Relaxed surfaces of Ni9Co (Cmcm)

Miller indices refer to the conventional cell with roughly a = 2.4 Å, b = 8.1 Å, c = 21.4 Å. A slab's termination, or an adsorbate's site, needn't be the most stable one. Unless it was free, the lattice is the bulk crystal's, which may come from another functional.

A (010) slab (4 Co and 36 Ni atoms, net moment 32.1 μB), relaxed in RPBE with the first 21 atoms held:
40
Lattice="2.4976 0 0 0 21.8206 0 0 0 21.8904" pbc="T T F"
Co 0 5.455 5.938
Ni 1.249 3.258 6.131
Ni 1.249 7.652 6.131
Ni 0 1.08 6.505
Ni 0 9.831 6.505
Ni 1.249 11.99 6.879
Ni 1.249 20.741 6.879
Ni 0 14.173 7.251
Ni 0 18.558 7.251
Co 1.249 16.365 7.657
Ni 0 4.27 8.014
Ni 0 6.64 8.014
Ni 1.249 2.143 8.377
Ni 1.249 8.767 8.377
Ni 0 0 8.749
Ni 0 10.91 8.749
Ni 1.249 13.053 9.122
Ni 1.249 19.678 9.122
Ni 0 15.18 9.485
Ni 0 17.551 9.485
Co 1.249 5.455 9.906
Ni 0 3.262 10.265
Ni 0 7.648 10.265
Ni 1.249 1.084 10.634
Ni 1.249 9.826 10.634
Ni 0 11.986 11.008
Ni 0 20.745 11.008
Ni 1.249 14.167 11.378
Ni 1.249 18.564 11.378
Co 0 16.365 11.735
Ni 1.249 4.267 12.124
Ni 1.249 6.644 12.124
Ni 0 2.142 12.508
Ni 0 8.769 12.508
Ni 1.249 0.006 12.872
Ni 1.249 10.905 12.872
Ni 0 13.043 13.245
Ni 0 19.688 13.245
Ni 1.249 15.157 13.563
Ni 1.249 17.574 13.563

A (010) slab with H added as an adsorbate (8 Co, 1 H and 72 Ni atoms, net moment 63.9 μB), relaxed in RPBE with the first 44 atoms held:
81
Lattice="4.9952 0 0 0 21.8206 0 0 0 21.8904" pbc="T T F"
Ni 1.249 15.158 5.824
Ni 3.746 15.158 5.824
Ni 1.249 17.573 5.824
Ni 3.746 17.573 5.824
Ni 0 13.045 6.143
Ni 2.498 13.045 6.143
Ni 0 19.686 6.143
Ni 2.498 19.686 6.143
Ni 1.249 0.005 6.518
Ni 3.746 0.005 6.518
Ni 1.249 10.906 6.518
Ni 3.746 10.906 6.518
Ni 0 2.14 6.884
Ni 2.498 2.14 6.884
Ni 0 8.77 6.884
Ni 2.498 8.77 6.884
Ni 1.249 4.266 7.267
Ni 3.746 4.266 7.267
Ni 1.249 6.644 7.267
Ni 3.746 6.644 7.267
Co 0 16.365 7.653
Co 2.498 16.365 7.653
Ni 1.249 14.171 8.01
Ni 3.746 14.171 8.01
Ni 1.249 18.56 8.01
Ni 3.746 18.56 8.01
Ni 0 11.991 8.379
Ni 2.498 11.991 8.379
Ni 0 20.74 8.379
Ni 2.498 20.74 8.379
Ni 1.249 1.081 8.757
Ni 3.746 1.081 8.757
Ni 1.249 9.83 8.757
Ni 3.746 9.83 8.757
Ni 0 3.261 9.127
Ni 2.498 3.261 9.127
Ni 0 7.649 9.127
Ni 2.498 7.649 9.127
Co 1.249 5.455 9.485
Co 3.746 5.455 9.485
Ni 0 15.18 9.906
Ni 2.498 15.18 9.906
Ni 0 17.551 9.906
Ni 2.498 17.551 9.906
Ni 1.249 13.06 10.271
Ni 3.747 13.06 10.271
Ni 1.248 19.672 10.271
Ni 3.747 19.672 10.271
Ni 0 10.92 10.646
Ni 2.498 10.921 10.646
Ni 2.498 21.811 10.644
Ni 0 21.817 10.653
Ni 1.249 2.133 11.006
Ni 3.747 2.133 11.006
Ni 1.25 8.78 11.009
Ni 3.746 8.78 11.009
Ni 0 4.265 11.359
Ni 2.498 4.253 11.371
Ni 2.498 6.645 11.36
Ni 0 6.653 11.357
Co 1.249 16.364 11.735
Co 3.746 16.364 11.735
Ni 0 14.178 12.142
Ni 2.498 14.178 12.141
Ni 0 18.55 12.142
Ni 2.498 18.549 12.141
Ni 1.249 11.999 12.516
Ni 3.747 11.999 12.516
Ni 1.249 20.728 12.513
Ni 3.746 20.728 12.513
Ni 0 1.064 12.916
Ni 2.498 1.057 12.872
Ni 0 9.839 12.886
Ni 2.498 9.839 12.885
Ni 1.25 7.659 13.247
Ni 3.745 7.659 13.247
Ni 1.254 3.262 13.278
Ni 3.741 3.262 13.278
Co 0 5.473 13.426
Co 2.498 5.46 13.429
H 0 2.373 14.045

A (010) slab with H added as an adsorbate (8 Co, 1 H and 72 Ni atoms, net moment 63.9 μB), relaxed in RPBE with the first 42 atoms held:
81
Lattice="4.9952 0 0 0 21.8206 0 0 0 21.8904" pbc="T T F"
Co 0 5.455 5.938
Co 2.498 5.455 5.938
Ni 1.249 3.258 6.131
Ni 3.746 3.258 6.131
Ni 1.249 7.652 6.131
Ni 3.746 7.652 6.131
Ni 0 1.08 6.505
Ni 2.498 1.08 6.505
Ni 0 9.831 6.505
Ni 2.498 9.831 6.505
Ni 1.249 11.99 6.879
Ni 3.746 11.99 6.879
Ni 1.249 20.741 6.879
Ni 3.746 20.741 6.879
Ni 0 14.173 7.251
Ni 2.498 14.173 7.251
Ni 0 18.558 7.251
Ni 2.498 18.558 7.251
Co 1.249 16.365 7.657
Co 3.746 16.365 7.657
Ni 0 4.27 8.014
Ni 2.498 4.27 8.014
Ni 0 6.64 8.014
Ni 2.498 6.64 8.014
Ni 1.249 2.143 8.377
Ni 3.746 2.143 8.377
Ni 1.249 8.767 8.377
Ni 3.746 8.767 8.377
Ni 0 0 8.749
Ni 2.498 0 8.749
Ni 0 10.91 8.749
Ni 2.498 10.91 8.749
Ni 1.249 13.053 9.122
Ni 3.746 13.053 9.122
Ni 1.249 19.678 9.122
Ni 3.746 19.678 9.122
Ni 0 15.18 9.485
Ni 2.498 15.18 9.485
Ni 0 17.551 9.485
Ni 2.498 17.551 9.485
Co 1.249 5.455 9.906
Co 3.746 5.455 9.906
Ni 0 3.264 10.266
Ni 2.498 3.264 10.266
Ni 0.001 7.647 10.265
Ni 2.497 7.647 10.265
Ni 1.249 1.086 10.632
Ni 3.746 1.086 10.633
Ni 1.249 9.831 10.64
Ni 3.746 9.825 10.631
Ni 0 11.985 11.001
Ni 2.498 11.985 11.001
Ni 0 20.749 11.004
Ni 2.498 20.749 11.004
Ni 1.249 14.164 11.369
Ni 3.746 14.154 11.38
Ni 1.249 18.568 11.373
Ni 3.746 18.567 11.374
Co 0 16.365 11.728
Co 2.498 16.365 11.728
Ni 1.249 4.264 12.125
Ni 3.746 4.264 12.125
Ni 1.249 6.64 12.123
Ni 3.746 6.639 12.123
Ni 0 2.141 12.508
Ni 2.497 2.141 12.508
Ni 0 8.761 12.503
Ni 2.498 8.761 12.503
Ni 1.249 0.007 12.87
Ni 3.746 0.007 12.87
Ni 1.249 10.891 12.901
Ni 3.746 10.889 12.858
Ni 0 19.691 13.24
Ni 2.498 19.691 13.24
Ni 2.506 13.047 13.267
Ni 4.987 13.047 13.267
Ni 1.249 15.177 13.554
Ni 3.746 15.169 13.553
Ni 1.249 17.582 13.557
Ni 3.746 17.579 13.558
H 1.249 12.177 14.047

A (010) slab with OH added as an adsorbate (8 Co, 1 H, 72 Ni and 1 O atoms, net moment 64.3 μB), relaxed in RPBE with the first 44 atoms held:
82
Lattice="4.9952 0 0 0 21.8206 0 0 0 21.8904" pbc="T T F"
Ni 1.249 15.158 5.824
Ni 3.746 15.158 5.824
Ni 1.249 17.573 5.824
Ni 3.746 17.573 5.824
Ni 0 13.045 6.143
Ni 2.498 13.045 6.143
Ni 0 19.686 6.143
Ni 2.498 19.686 6.143
Ni 1.249 0.005 6.518
Ni 3.746 0.005 6.518
Ni 1.249 10.906 6.518
Ni 3.746 10.906 6.518
Ni 0 2.14 6.884
Ni 2.498 2.14 6.884
Ni 0 8.77 6.884
Ni 2.498 8.77 6.884
Ni 1.249 4.266 7.267
Ni 3.746 4.266 7.267
Ni 1.249 6.644 7.267
Ni 3.746 6.644 7.267
Co 0 16.365 7.653
Co 2.498 16.365 7.653
Ni 1.249 14.171 8.01
Ni 3.746 14.171 8.01
Ni 1.249 18.56 8.01
Ni 3.746 18.56 8.01
Ni 0 11.991 8.379
Ni 2.498 11.991 8.379
Ni 0 20.74 8.379
Ni 2.498 20.74 8.379
Ni 1.249 1.081 8.757
Ni 3.746 1.081 8.757
Ni 1.249 9.83 8.757
Ni 3.746 9.83 8.757
Ni 0 3.261 9.127
Ni 2.498 3.261 9.127
Ni 0 7.649 9.127
Ni 2.498 7.649 9.127
Co 1.249 5.455 9.485
Co 3.746 5.455 9.485
Ni 0 15.18 9.906
Ni 2.498 15.18 9.906
Ni 0 17.551 9.906
Ni 2.498 17.551 9.906
Ni 1.249 13.062 10.271
Ni 3.746 13.062 10.272
Ni 1.249 19.668 10.27
Ni 3.747 19.667 10.271
Ni 0 10.924 10.644
Ni 2.497 10.924 10.644
Ni 0.003 21.808 10.639
Ni 2.496 21.808 10.639
Ni 1.25 2.147 11.045
Ni 3.748 2.126 10.994
Ni 1.248 8.78 11.002
Ni 3.746 8.784 11.006
Ni 2.505 4.271 11.369
Ni 4.991 4.272 11.37
Ni 0 6.649 11.366
Ni 2.496 6.649 11.366
Co 1.249 16.361 11.735
Co 3.747 16.363 11.734
Ni 0 14.182 12.144
Ni 2.498 14.182 12.144
Ni 0 18.541 12.143
Ni 2.498 18.541 12.143
Ni 1.249 12.006 12.515
Ni 3.747 12.006 12.515
Ni 1.25 20.712 12.511
Ni 3.747 20.717 12.511
Ni 0.002 1.036 12.878
Ni 2.5 1.036 12.878
Ni 2.499 9.853 12.882
Ni 4.994 9.853 12.882
Ni 3.75 3.176 13.189
Ni 1.249 7.702 13.226
Ni 3.747 7.678 13.239
Ni 1.252 3.195 13.312
Co 2.588 5.484 13.491
Co 4.919 5.485 13.492
O 1.256 4.64 14.755
H 1.256 4.529 15.719

A (010) slab with OH added as an adsorbate (8 Co, 1 H, 72 Ni and 1 O atoms, net moment 64.4 μB), relaxed in RPBE with the first 44 atoms held:
82
Lattice="4.9952 0 0 0 21.8206 0 0 0 21.8904" pbc="T T F"
Ni 1.249 15.158 5.824
Ni 3.746 15.158 5.824
Ni 1.249 17.573 5.824
Ni 3.746 17.573 5.824
Ni 0 13.045 6.143
Ni 2.498 13.045 6.143
Ni 0 19.686 6.143
Ni 2.498 19.686 6.143
Ni 1.249 0.005 6.518
Ni 3.746 0.005 6.518
Ni 1.249 10.906 6.518
Ni 3.746 10.906 6.518
Ni 0 2.14 6.884
Ni 2.498 2.14 6.884
Ni 0 8.77 6.884
Ni 2.498 8.77 6.884
Ni 1.249 4.266 7.267
Ni 3.746 4.266 7.267
Ni 1.249 6.644 7.267
Ni 3.746 6.644 7.267
Co 0 16.365 7.653
Co 2.498 16.365 7.653
Ni 1.249 14.171 8.01
Ni 3.746 14.171 8.01
Ni 1.249 18.56 8.01
Ni 3.746 18.56 8.01
Ni 0 11.991 8.379
Ni 2.498 11.991 8.379
Ni 0 20.74 8.379
Ni 2.498 20.74 8.379
Ni 1.249 1.081 8.757
Ni 3.746 1.081 8.757
Ni 1.249 9.83 8.757
Ni 3.746 9.83 8.757
Ni 0 3.261 9.127
Ni 2.498 3.261 9.127
Ni 0 7.649 9.127
Ni 2.498 7.649 9.127
Co 1.249 5.455 9.485
Co 3.746 5.455 9.485
Ni 0 15.18 9.906
Ni 2.498 15.18 9.906
Ni 0 17.551 9.906
Ni 2.498 17.551 9.906
Ni 1.249 13.063 10.271
Ni 3.746 13.063 10.271
Ni 1.249 19.669 10.271
Ni 3.746 19.668 10.271
Ni 0 10.926 10.642
Ni 2.498 10.926 10.642
Ni 0 21.806 10.642
Ni 2.498 21.806 10.642
Ni 1.249 2.132 10.999
Ni 3.746 2.131 11.007
Ni 1.249 8.779 11
Ni 3.746 8.781 11.006
Ni 2.501 4.274 11.377
Ni 4.992 4.274 11.377
Ni 0 6.64 11.376
Ni 2.498 6.64 11.376
Co 1.249 16.365 11.735
Co 3.746 16.365 11.735
Ni 0 14.186 12.144
Ni 2.497 14.186 12.144
Ni 0 18.545 12.144
Ni 2.497 18.545 12.144
Ni 1.249 12.01 12.514
Ni 3.746 12.012 12.513
Ni 1.249 20.72 12.514
Ni 3.746 20.719 12.513
Ni 2.5 1.048 12.881
Ni 4.993 1.048 12.881
Ni 2.502 9.862 12.88
Ni 4.991 9.862 12.88
Ni 1.249 3.182 13.2
Ni 3.746 3.216 13.231
Ni 1.249 7.735 13.208
Ni 3.746 7.681 13.226
Co 2.558 5.451 13.531
Co 4.935 5.451 13.531
O 1.249 5.423 15.016
H 1.249 4.646 15.601

A (010) slab with OH added as an adsorbate (8 Co, 1 H, 72 Ni and 1 O atoms, net moment 64.1 μB), relaxed in RPBE with the first 42 atoms held:
82
Lattice="4.9952 0 0 0 21.8206 0 0 0 21.8904" pbc="T T F"
Co 0 5.455 5.938
Co 2.498 5.455 5.938
Ni 1.249 3.258 6.131
Ni 3.746 3.258 6.131
Ni 1.249 7.652 6.131
Ni 3.746 7.652 6.131
Ni 0 1.08 6.505
Ni 2.498 1.08 6.505
Ni 0 9.831 6.505
Ni 2.498 9.831 6.505
Ni 1.249 11.99 6.879
Ni 3.746 11.99 6.879
Ni 1.249 20.741 6.879
Ni 3.746 20.741 6.879
Ni 0 14.173 7.251
Ni 2.498 14.173 7.251
Ni 0 18.558 7.251
Ni 2.498 18.558 7.251
Co 1.249 16.365 7.657
Co 3.746 16.365 7.657
Ni 0 4.27 8.014
Ni 2.498 4.27 8.014
Ni 0 6.64 8.014
Ni 2.498 6.64 8.014
Ni 1.249 2.143 8.377
Ni 3.746 2.143 8.377
Ni 1.249 8.767 8.377
Ni 3.746 8.767 8.377
Ni 0 0 8.749
Ni 2.498 0 8.749
Ni 0 10.91 8.749
Ni 2.498 10.91 8.749
Ni 1.249 13.053 9.122
Ni 3.746 13.053 9.122
Ni 1.249 19.678 9.122
Ni 3.746 19.678 9.122
Ni 0 15.18 9.485
Ni 2.498 15.18 9.485
Ni 0 17.551 9.485
Ni 2.498 17.551 9.485
Co 1.249 5.455 9.906
Co 3.746 5.455 9.906
Ni 0 3.266 10.264
Ni 2.497 3.267 10.264
Ni 0 7.645 10.264
Ni 2.498 7.645 10.264
Ni 1.247 1.089 10.627
Ni 3.748 1.089 10.627
Ni 1.249 9.82 10.631
Ni 3.747 9.82 10.631
Ni 0 11.975 11
Ni 2.498 11.977 11.001
Ni 0 20.732 11.043
Ni 2.498 20.753 10.988
Ni 1.249 14.158 11.369
Ni 3.746 14.158 11.369
Ni 1.245 18.561 11.379
Ni 3.75 18.561 11.378
Co 0 16.364 11.725
Co 2.498 16.394 11.765
Ni 1.249 4.277 12.123
Ni 3.745 4.277 12.123
Ni 1.249 6.646 12.125
Ni 3.747 6.646 12.125
Ni 0 2.162 12.502
Ni 2.497 2.159 12.502
Ni 0 8.762 12.508
Ni 2.498 8.762 12.508
Ni 1.252 0.041 12.861
Ni 3.744 0.041 12.861
Ni 1.248 10.891 12.867
Ni 3.747 10.891 12.867
Ni 0 13.023 13.236
Ni 2.497 13.018 13.235
Ni 2.498 19.736 13.18
Ni 0 19.764 13.312
Ni 1.249 15.117 13.548
Ni 3.745 15.117 13.548
Ni 1.273 17.534 13.603
Ni 3.725 17.535 13.603
O 0.001 18.44 14.849
H 0.001 18.592 15.808
